Relaxed crystal structures

AuIn3O6 (P-1), relaxed in HSE06:
{"group": "P-1", "cell": {"a": 3.341, "b": 5.389, "c": 6.963, "alpha": 88.54, "beta": 78.61, "gamma": 88.93}, "sites": [["Au", "1a", 0, 0, 0], ["In", "1b", 0, 0, 0.5], ["In", "2i", 0.385, 0.5267, 0.7622], ["O", "2i", 0.1108, 0.1942, 0.2219], ["O", "2i", 0.1745, 0.6731, 0.0952], ["O", "2i", 0.4712, 0.2551, 0.5405]]}

AuIn3O6 (C2/m), relaxed in HSE06:
{"group": "C2/m", "cell": {"a": 12.069, "b": 3.406, "c": 6.361, "beta": 100.56}, "sites": [["Au", "2a", 0, 0, 0], ["In", "2d", 0, 0.5, 0.5], ["In", "4i", 0.2341, 0, 0.7358], ["O", "4i", 0.1698, 0, 0.0839], ["O", "4i", 0.9622, 0, 0.2848], ["O", "4i", 0.328, 0, 0.4677]]}
